Relaxed surfaces of La3Nb2N6 (I4/mmm)

Miller indices refer to the conventional cell with roughly a = 4.1 Å, c = 20.1 Å. A slab's termination, or an adsorbate's site, needn't be the most stable one. Unless it was free, the lattice is the bulk crystal's, which may come from another functional.

A (103) slab with LaN6Nb2 beyond the crystal's formula (La22N48Nb16), relaxed in r2SCAN:
86
Lattice="8.1546 0 0 -2.0386 11.7843 0 0 0 29.8556" pbc="T T F"
La 0.004 5.482 8.027
N 4.074 11.009 8.65
N 1.659 6.949 8.764
N 6.499 6.948 8.759
N 0.002 11.037 8.765
Nb 2.06 11.296 9.13
Nb 6.095 11.301 9.144
N 1.882 4.043 9.612
N 6.272 4.044 9.607
La 4.079 8.501 9.572
La -0.001 8.595 9.683
Nb 2.063 5.777 10.303
Nb 6.093 5.781 10.298
N -0.022 0.885 10.424
N 4.101 0.924 10.382
N 6.049 9.844 10.391
N 2.103 9.868 10.398
N 4.079 6.149 10.553
La 4.087 3.277 10.79
N 0 5.941 10.753
La -0.005 3.317 11.098
La 0.001 11.747 11.618
La 4.077 11.721 11.644
N 4.075 8.961 12.191
N 0 9.058 12.197
N 2.113 5.027 12.388
N 6.042 5.022 12.384
Nb 2.048 9.237 12.52
Nb 6.107 9.241 12.519
N 2.06 1.933 13.01
N 6.093 1.935 13.018
La 4.078 6.426 13.142
La -0.001 6.409 13.16
N 2.07 10.909 13.452
N 6.084 10.916 13.45
Nb 2.067 3.691 13.802
Nb 6.086 3.691 13.803
N 2.001 7.96 13.994
N 6.151 7.964 13.997
N 0.001 3.908 14.072
N 4.077 3.9 14.209
La -0.002 1.326 14.74
La 4.077 1.291 14.726
La 0.002 9.547 15.115
La 4.077 9.581 15.129
N 4.078 6.972 15.646
N -0.001 6.965 15.784
N 2.003 2.908 15.859
N 6.153 2.912 15.861
Nb 2.069 7.181 16.053
Nb 6.087 7.181 16.054
N 0.032 11.741 16.405
N 4.046 11.747 16.403
La 4.076 4.446 16.714
La 0.001 4.464 16.695
N 2.061 8.938 16.838
N 6.095 8.939 16.846
Nb 2.047 1.631 17.337
Nb 6.106 1.636 17.336
N 6.042 5.845 17.467
N 2.113 5.851 17.472
N 0 1.815 17.659
N 4.079 1.911 17.664
La 2.039 10.935 18.212
La 6.115 10.909 18.237
La 0.005 7.555 18.757
N 0 4.931 19.102
La 4.067 7.595 19.066
N 4.076 4.724 19.302
N 0.022 9.987 19.432
N 2.105 1.028 19.465
N 6.052 1.004 19.458
N 4.053 9.948 19.474
Nb 2.061 5.092 19.558
Nb 6.091 5.095 19.553
La 0.001 2.278 20.173
N 1.882 6.828 20.248
N 6.273 6.83 20.244
La 4.076 2.372 20.284
Nb 0.021 11.356 20.712
Nb 4.056 11.361 20.726
N 1.656 3.924 21.096
N 6.495 3.923 21.091
N 6.114 11.62 21.091
N 2.042 11.647 21.206
La -0.004 5.391 21.828

A (103) slab with LaN6Nb2 beyond the crystal's formula (La22N48Nb16), relaxed in r2SCAN:
86
Lattice="8.1546 0 0 -2.0386 11.7843 0 0 0 29.3059" pbc="T T F"
N 0.004 9.097 8.004
La 0.006 11.666 8.08
N 4.079 8.943 8.433
Nb 2.028 9.153 8.716
Nb 6.127 9.159 8.715
N 2.043 5.122 8.824
N 6.109 5.209 8.856
La 0.003 6.215 9.282
La 4.072 6.246 9.257
N 2.037 1.745 9.374
N 6.118 1.861 9.522
N -1.731 10.834 9.576
N 1.738 10.814 9.609
Nb 2.042 3.619 9.985
Nb 6.11 3.672 10.042
N 1.893 8.036 10.199
N 6.261 8.086 10.231
N 0.019 3.906 10.432
N 4.056 3.866 10.444
La -0.084 1.253 10.787
La 4.165 1.251 10.793
La 0.001 9.591 11.296
La 4.078 9.561 11.282
N 4.075 6.931 11.775
N 0.001 6.927 11.988
N 2.02 2.921 12.131
N 6.132 2.987 12.182
Nb 2.049 7.169 12.235
Nb 6.106 7.156 12.241
N 4.097 11.663 12.556
N -0.017 11.56 12.775
La 0.008 4.318 12.889
La 4.067 4.323 12.884
N 2.15 8.874 13.082
N 6.005 8.833 13.163
Nb 2.041 1.574 13.523
Nb 6.113 1.588 13.522
N 6.064 5.893 13.723
N 4.08 1.78 13.822
N 2.091 5.952 13.767
N -0.002 1.761 13.88
La 2.026 10.967 14.433
La 6.129 10.998 14.432
La -0.013 7.427 14.874
La 4.09 7.458 14.873
N 0.002 4.879 15.426
N 6.064 0.689 15.539
N 4.074 4.86 15.483
N 2.09 0.747 15.583
Nb 2.042 5.053 15.784
Nb 6.114 5.066 15.783
N 0.111 9.592 16.143
N 3.966 9.55 16.223
La -0.008 2.323 16.416
La 4.087 2.318 16.422
N 6.133 6.865 16.531
N 2.019 6.761 16.749
N 2.023 3.653 17.124
Nb 0.01 11.268 17.065
Nb 4.067 11.256 17.071
N 6.134 3.719 17.174
N 6.115 11.498 17.318
N 2.041 11.493 17.531
La 6.115 8.833 18.01
La 2.038 8.863 18.024
La 0.084 5.387 18.519
La 3.99 5.389 18.512
N -0.019 2.734 18.874
N 4.099 2.774 18.862
N -0.145 10.339 19.075
N 4.222 10.388 19.107
Nb 2.044 2.968 19.264
Nb 6.113 3.021 19.321
N -0.308 7.59 19.73
N 4.378 7.611 19.697
N 2.036 4.779 19.784
N 6.117 4.895 19.931
La -0.003 0.425 20.024
La 4.083 0.394 20.049
N 2.045 1.431 20.45
N 6.111 1.518 20.482
Nb -0.011 9.266 20.591
Nb 4.088 9.271 20.59
N 2.037 9.482 20.873
La 6.109 6.759 21.226
N 6.111 9.327 21.302

A (103) slab with La2N10Nb4 beyond the crystal's formula (La20N46Nb16), relaxed in r2SCAN:
82
Lattice="8.1546 0 0 -2.0386 11.7843 0 0 0 27.8788" pbc="T T F"
N 0.012 8.794 7.718
N 4.06 8.813 7.74
N 2.042 5.155 8.095
Nb 6.119 9.013 8.139
Nb 2.032 9.148 8.121
N 2.035 1.86 8.638
La 0.151 6.372 8.685
La 3.926 6.383 8.704
N 6.128 1.629 9.113
Nb 2.033 3.632 9.259
N 6.121 7.533 9.355
N 6.134 10.384 9.417
N 2.012 10.531 9.366
N 2.03 7.799 9.509
N -0.099 3.964 9.603
N 4.192 3.972 9.606
Nb 6.126 3.388 9.655
La 0.163 0.993 9.806
La 3.919 1.059 9.883
La 0.015 9.535 10.634
La 4.062 9.614 10.621
N 0.013 6.834 11.248
N 2.046 2.968 11.349
N 4.064 6.881 11.265
Nb 6.118 7.099 11.536
N 6.117 3.135 11.588
Nb 2.034 7.133 11.574
N 0.001 11.643 11.871
N 4.072 11.553 12.084
La 0.034 4.305 12.191
La 4.048 4.301 12.193
N 6.15 8.799 12.401
N 1.998 8.787 12.514
Nb 6.117 1.529 12.833
Nb 2.033 1.564 12.757
N 0.004 1.803 13.099
N 4.074 1.807 13.092
N 2.042 5.842 13.083
N 6.114 5.927 13.115
La 2.032 10.983 13.742
La 6.122 10.97 13.714
La 4.084 7.441 14.137
La -0.006 7.455 14.164
N 2.041 0.713 14.763
N 6.113 0.798 14.796
N -0.004 4.837 14.779
N 4.081 4.833 14.787
Nb 2.037 5.111 15.046
Nb 6.121 5.077 15.121
N 4.117 9.638 15.364
N -0.034 9.625 15.478
La -0.034 2.336 15.687
La 4.107 2.339 15.686
N 2.044 6.872 15.795
N 6.115 6.781 16.007
N 2.038 3.506 16.291
Nb -0.002 11.325 16.343
Nb 4.081 11.291 16.305
N 6.109 3.672 16.53
N 2.052 11.544 16.614
N 6.103 11.59 16.631
La 6.101 8.889 17.245
La 2.054 8.811 17.258
La 4.235 5.581 17.996
La -0.163 5.647 18.072
Nb 2.028 3.252 18.223
N 0.099 2.677 18.276
N 3.962 2.668 18.273
N 4.086 10.625 18.37
N 4.104 7.894 18.513
N -0.018 8.041 18.462
N -0.005 10.891 18.524
Nb 6.122 3.008 18.619
N 2.026 5.011 18.766
La 4.229 0.257 19.175
La 8.004 0.268 19.194
N 6.12 4.78 19.241
Nb -0.003 9.412 19.74
N 6.112 1.485 19.784
Nb 4.084 9.277 19.758
N 2.056 9.611 20.139
N 6.104 9.631 20.161

A (103) slab with La4N6 beyond the crystal's formula (La22N42Nb12), relaxed in r2SCAN:
76
Lattice="8.1546 0 0 -2.0386 11.7843 0 0 0 28.9239" pbc="T T F"
N 0 3.778 8.442
N 0.004 0.673 8.654
N 4.077 1.478 9.023
La -0.005 5.812 9.01
La 1.751 2.187 9.068
La 6.403 2.183 9.082
La 4.069 5.461 9.286
N 5.867 6.785 9.85
N 2.268 6.813 9.866
Nb 4.081 0.04 10.267
N 0.079 11.227 10.293
N 4.004 11.243 10.294
Nb 6.116 11.508 10.259
N 2.272 4.008 10.88
N 5.88 4.004 10.89
La 4.042 8.68 10.974
La 0.054 8.759 11.026
N -0.005 1.178 11.527
Nb 2.057 5.726 11.625
Nb 6.094 5.733 11.617
N -0.004 6.045 11.66
N 2.052 9.698 11.825
N 6.117 9.803 11.755
N 4.072 6.156 11.922
N 4.089 0.966 11.962
La -0.004 3.323 12.576
La 4.077 3.284 12.552
La 0.002 11.769 12.888
La 4.076 11.751 12.858
N -0.008 8.846 13.484
N 1.985 5.102 13.626
N 6.16 5.137 13.629
N 4.092 8.981 13.63
Nb 6.129 9.252 13.742
Nb 2.027 9.245 13.758
N 1.899 2.111 14.199
N 6.262 2.103 14.191
La 0 6.494 14.462
La 4.077 6.494 14.462
N 1.893 10.886 14.733
N 6.256 10.877 14.725
Nb 2.026 3.737 15.182
Nb 6.127 3.743 15.166
N 4.063 4.007 15.293
N 1.994 7.851 15.295
N 6.169 7.886 15.298
N 0.008 4.142 15.44
La -0.002 1.219 16.036
La 4.079 1.237 16.066
La 0.004 9.665 16.348
La 4.078 9.704 16.372
N 6.104 0.238 16.962
N 4.083 6.833 17.002
N 6.103 3.29 17.099
N 2.038 3.185 17.169
N 0.004 6.943 17.264
Nb 2.061 7.255 17.307
Nb 6.098 7.263 17.299
N 2.043 0.026 17.397
La -0.054 4.23 17.898
La 4.112 4.308 17.95
N 2.275 8.984 18.034
N 5.882 8.981 18.044
N 4.151 1.745 18.63
N -0.079 1.762 18.631
Nb 6.113 1.164 18.657
Nb 2.038 1.48 18.665
N 2.287 6.204 19.074
N 5.887 6.176 19.057
La 4.086 7.527 19.638
La 1.752 10.805 19.842
La 0.005 7.176 19.913
La -1.751 10.802 19.856
N 4.077 11.51 19.901
N 2.034 0.531 20.27
N 0 9.21 20.482

A (103) slab with La2N2 beyond the crystal's formula (La11N20Nb6), relaxed in r2SCAN:
37
Lattice="4.0773 0 0 -2.0386 11.7843 0 0 0 28.9239" pbc="T T F"
N 0 3.194 8.656
La 0 5.311 9.208
La 2.039 2.157 9.331
N 0 11.232 9.754
N 2.039 6.801 9.96
Nb 2.039 11.301 10.309
La 0 8.487 10.942
N 2.039 3.938 11.024
N 0 1.054 11.44
N 2.039 9.901 11.554
Nb 2.039 5.772 11.659
N 0 6.003 11.888
La 0 3.315 12.523
La 0 11.73 12.981
N 0 9.051 13.377
N 2.039 5.006 13.725
Nb 2.039 9.207 13.704
N 2.039 1.974 14.379
La 0 6.494 14.462
N 2.039 11.015 14.545
Nb 2.039 3.781 15.22
N 2.039 7.982 15.199
N 0 3.937 15.547
La 0 1.259 15.943
La 0 9.674 16.401
N 0 6.985 17.036
Nb 2.039 7.216 17.265
N 2.039 3.087 17.37
N 2.039 0.15 17.484
N 2.039 9.05 17.9
La 0 4.502 17.982
Nb 2.039 1.687 18.615
N 2.039 6.188 18.964
N 0 1.757 19.17
La 2.039 10.831 19.593
La 0 7.677 19.716
N 0 9.794 20.268

A (103) slab with La9N10 beyond the crystal's formula (La24N40Nb10), relaxed in r2SCAN:
74
Lattice="4.0773 0 0 0 23.5686 0 0 0 29.5807" pbc="T T F"
La 0 8.82 7.923
N 2.039 9.748 8.514
N 2.039 13.231 8.897
N 0 0.969 9.087
La 2.039 15.352 9.401
La 0 12.132 9.48
La 0 3.096 9.594
La 2.039 0.001 9.857
N 0 8.737 10.195
N 0 16.478 10.281
N 2.039 4.829 10.43
Nb 2.039 9.213 10.543
N 2.039 1.946 11.179
La 0 6.373 11.276
N 0 13.576 11.395
La 2.039 18.196 11.463
N 2.039 10.738 11.667
Nb 2.039 3.672 12.009
N 2.039 7.799 11.992
Nb 0 15.362 11.988
N 0 22.684 12.011
N 0 19.353 12.11
N 2.039 15.767 12.192
N 0 3.95 12.264
La 0 1.185 12.947
La 2.039 12.955 12.903
La 2.039 21.559 13.038
La 0 9.628 13.194
N 0 6.893 13.743
N 2.039 18.62 13.907
Nb 2.039 7.154 14.026
N 0 14.769 14
N 2.039 2.908 14.058
Nb 0 18.991 14.07
N 0 11.683 14.497
N 2.039 23.463 14.664
La 0 4.378 14.79
La 2.039 16.162 14.79
N 2.039 8.862 14.917
N 0 20.642 15.083
N 2.039 5.848 15.523
Nb 0 13.334 15.511
Nb 2.039 1.603 15.555
N 0 17.555 15.58
N 2.039 13.705 15.674
N 0 1.863 15.838
La 0 22.697 16.387
La 2.039 10.766 16.543
La 0 7.571 16.634
La 2.039 19.37 16.677
N 0 4.806 17.317
N 2.039 16.558 17.389
N 0 12.972 17.47
N 2.039 0.957 17.588
Nb 2.039 5.084 17.572
N 0 9.641 17.57
Nb 0 16.963 17.592
N 2.039 21.587 17.914
La 2.039 14.129 18.118
N 0 18.748 18.186
La 0 2.383 18.305
N 2.039 6.81 18.402
Nb 2.039 23.112 19.037
N 2.039 3.927 19.151
N 0 15.847 19.3
N 0 0.019 19.385
La 2.039 8.756 19.724
La 0 5.66 19.986
La 0 20.193 20.1
La 2.039 16.973 20.179
N 0 7.787 20.494
N 2.039 19.093 20.684
N 2.039 22.577 21.067
La 0 23.505 21.658

A (103) slab with La5N6 beyond the crystal's formula (La20N36Nb10), relaxed in r2SCAN:
66
Lattice="4.0773 0 0 0 23.5686 0 0 0 28.9239" pbc="T T F"
N 0 3.072 8.677
La 0 5.26 9.199
La 2.039 2.134 9.371
La 2.039 17.441 9.355
N 0 18.688 9.794
N 2.039 6.567 9.879
N 2.039 23.03 9.979
Nb 0 23.156 10.531
N 0 15.944 10.776
La 0 8.384 10.982
La 2.039 20.456 11.029
N 2.039 3.839 11.104
N 2.039 9.5 11.613
N 0 1.017 11.737
Nb 2.039 5.626 11.683
Nb 0 17.568 11.696
N 2.039 17.995 11.743
N 0 21.69 11.725
N 0 6.021 11.867
N 2.039 12.862 11.976
La 2.039 14.966 12.346
La 0 11.807 12.513
La 0 3.286 12.769
La 2.039 0.025 13.239
N 0 8.869 13.462
N 2.039 20.755 13.479
Nb 2.039 9.229 13.588
N 0 16.891 13.632
N 2.039 5.095 13.724
Nb 0 21.025 13.833
N 0 13.837 14.243
N 2.039 2.124 14.313
La 0 6.494 14.462
La 2.039 18.278 14.462
N 2.039 10.864 14.611
N 0 22.72 14.681
Nb 0 15.532 15.091
N 2.039 7.893 15.2
Nb 2.039 3.76 15.336
N 0 19.666 15.292
N 2.039 15.802 15.445
N 0 4.119 15.462
La 2.039 12.963 15.685
La 0 9.702 16.155
La 0 1.181 16.41
La 2.039 21.591 16.578
N 2.039 0.127 16.948
N 0 6.968 17.057
Nb 2.039 7.362 17.241
N 0 11.972 17.187
N 0 14.867 17.199
N 2.039 18.562 17.181
Nb 0 18.989 17.228
N 2.039 3.488 17.311
N 2.039 9.149 17.82
La 0 4.604 17.942
La 2.039 16.101 17.895
N 0 20.612 18.148
Nb 0 13.401 18.393
N 2.039 13.527 18.945
N 2.039 6.422 19.045
N 0 17.869 19.13
La 2.039 10.855 19.552
La 2.039 19.116 19.569
La 0 7.728 19.725
N 0 9.916 20.247

A (103) slab with La10N10 beyond the crystal's formula (La28N46Nb12), relaxed in r2SCAN:
86
Lattice="8.1546 0 0 -2.0386 11.7843 0 0 0 32.4091" pbc="T T F"
N 0.021 3.24 8.684
La 0.009 5.454 9.21
La 4.088 5.634 9.275
La 1.757 2.114 9.624
La 6.458 2.109 9.617
N 2.152 6.8 9.86
N 6.008 6.845 9.888
N 2.176 4.03 10.899
N 6.002 4.035 10.876
N 0.036 1.473 11.133
La -0.021 8.571 11.11
La 4.097 8.609 11.111
Nb 2.059 5.767 11.689
Nb 6.108 5.763 11.692
N 4.064 1.162 11.752
N 0.005 6.107 11.76
N 2.018 9.739 11.778
N 6.134 9.807 11.777
N 4.082 6.189 11.859
La 0.012 3.333 12.649
La 4.082 3.307 12.607
La 2.191 0.056 12.712
La 5.944 0.054 12.736
N 2.023 5.087 13.643
N 6.136 5.082 13.639
N -0.005 8.933 13.567
N 4.079 8.957 13.566
Nb 2.034 9.297 13.731
Nb 6.116 9.337 13.729
N 6.21 2.031 14.138
N 1.953 2.018 14.179
La -0.005 6.495 14.482
La 4.083 6.477 14.474
N 2.054 11.027 14.63
N 6.09 10.917 14.845
Nb 2.03 3.679 15.173
Nb 6.129 3.666 15.161
N 4.081 3.935 15.324
N 6.103 7.963 15.333
N 0.001 3.993 15.374
N 2.048 7.994 15.352
La 0.029 1.244 16.062
La 4.045 1.262 16.105
La -0.029 9.628 16.347
La 4.11 9.611 16.304
N -0.001 6.88 17.035
N 2.052 2.909 17.076
N 6.107 2.878 17.057
N 4.074 6.937 17.085
Nb 2.025 7.206 17.248
Nb 6.124 7.193 17.236
N 0.026 11.74 17.564
N 4.062 11.63 17.779
La 0.005 4.377 17.927
La 4.071 4.395 17.935
N 6.202 8.855 18.23
N 1.945 8.842 18.272
Nb 2.039 1.535 18.68
Nb 6.12 1.575 18.678
N 0.005 1.939 18.842
N 4.076 1.915 18.844
N 2.018 5.791 18.77
N 6.132 5.786 18.766
La 2.21 10.818 19.673
La 5.963 10.816 19.697
La -0.012 7.539 19.76
La 4.073 7.565 19.802
N 4.073 4.684 20.55
N 2.021 1.066 20.632
N 6.136 1.134 20.631
N -0.005 4.765 20.649
Nb 2.047 5.109 20.717
Nb 6.095 5.105 20.72
N 4.09 9.71 20.657
La 0.021 2.301 21.299
La 4.058 2.263 21.299
N -0.036 9.399 21.276
N 2.152 6.837 21.533
N 5.979 6.843 21.511
N 2.147 4.027 22.521
N 6.003 4.072 22.549
La 1.697 8.764 22.792
La 6.397 8.758 22.785
La 4.067 5.238 23.134
La -0.009 5.418 23.2
N -0.021 7.632 23.725
